Relaxed structures: Sr4Sb2O

In Sr4Sb2O, a fraction x of the Sr atoms was replaced by Pb. Every composition used one cell of 7 atoms with 4 of these sites, and the atoms and the lattice relaxed.

Sr3PbSb2O (I4mm), relaxed in PBEsol (VASP):
{"group": "I4mm", "cell": {"a": 4.889, "c": 16.916}, "sites": [["O", "2a", 0, 0, 0.8133], ["Pb", "2a", 0, 0, 0.0167], ["Sb", "2a", 0, 0, 0.1943], ["Sb", "2a", 0, 0, 0.4764], ["Sr", "2a", 0, 0, 0.6688], ["Sr", "4b", 0, 0.5, 0.3389]]}

Sr2Pb2Sb2O (I4mm), unstable to distortion according to a learned potential, relaxed in PBEsol (VASP):
{"group": "I4mm", "cell": {"a": 4.856, "c": 16.72}, "sites": [["O", "2a", 0, 0, 0.841], ["Pb", "2a", 0, 0, 0.0056], ["Pb", "2a", 0, 0, 0.6609], ["Sb", "2a", 0, 0, 0.1912], ["Sb", "2a", 0, 0, 0.4795], ["Sr", "4b", 0, 0.5, 0.3345]]}

Sr2Pb2Sb2O (I4mm), unstable to distortion according to a learned potential, relaxed in TM (VASP):
{"group": "I4mm", "cell": {"a": 4.881, "c": 16.736}, "sites": [["O", "2a", 0, 0, 0.841], ["Pb", "2a", 0, 0, 0.0057], ["Pb", "2a", 0, 0, 0.6609], ["Sb", "2a", 0, 0, 0.1915], ["Sb", "2a", 0, 0, 0.4793], ["Sr", "4b", 0, 0.5, 0.3345]]}

SrPb3Sb2O (Imm2), unstable to distortion according to a learned potential, relaxed in PBEsol (VASP):
{"group": "Imm2", "cell": {"a": 4.724, "b": 4.873, "c": 16.937}, "sites": [["O", "2b", 0, 0.5, 0.1432], ["Pb", "2a", 0, 0, 0.1703], ["Pb", "2b", 0, 0.5, 0.0002], ["Pb", "2b", 0, 0.5, 0.3438], ["Sb", "2b", 0, 0.5, 0.5209], ["Sb", "2b", 0, 0.5, 0.8067], ["Sr", "2a", 0, 0, 0.6677]]}

SrPb3Sb2O (Imm2), unstable to distortion according to a learned potential, relaxed in TM (VASP):
{"group": "Imm2", "cell": {"a": 4.754, "b": 4.882, "c": 16.903}, "sites": [["O", "2a", 0, 0, 0.144], ["Pb", "2a", 0, 0, 0.3432], ["Pb", "2a", 0, 0, 0.9995], ["Pb", "2b", 0, 0.5, 0.1703], ["Sb", "2a", 0, 0, 0.5212], ["Sb", "2a", 0, 0, 0.8067], ["Sr", "2b", 0, 0.5, 0.6679]]}

Pb4Sb2O (I4mm), relaxed in PBEsol (VASP):
{"group": "I4mm", "cell": {"a": 4.814, "c": 16.726}, "sites": [["O", "2a", 0, 0, 0.8571], ["Pb", "2a", 0, 0, 0.6567], ["Pb", "2a", 0, 0, 0.9988], ["Pb", "4b", 0, 0.5, 0.3306], ["Sb", "2a", 0, 0, 0.1968], ["Sb", "2a", 0, 0, 0.4766]]}

Pb4Sb2O (I4mm), relaxed in TM (VASP):
{"group": "I4mm", "cell": {"a": 4.829, "c": 16.661}, "sites": [["O", "2a", 0, 0, 0.8554], ["Pb", "2a", 0, 0, 0.6579], ["Pb", "2a", 0, 0, 0.9993], ["Pb", "4b", 0, 0.5, 0.3308], ["Sb", "2a", 0, 0, 0.1969], ["Sb", "2a", 0, 0, 0.4762]]}
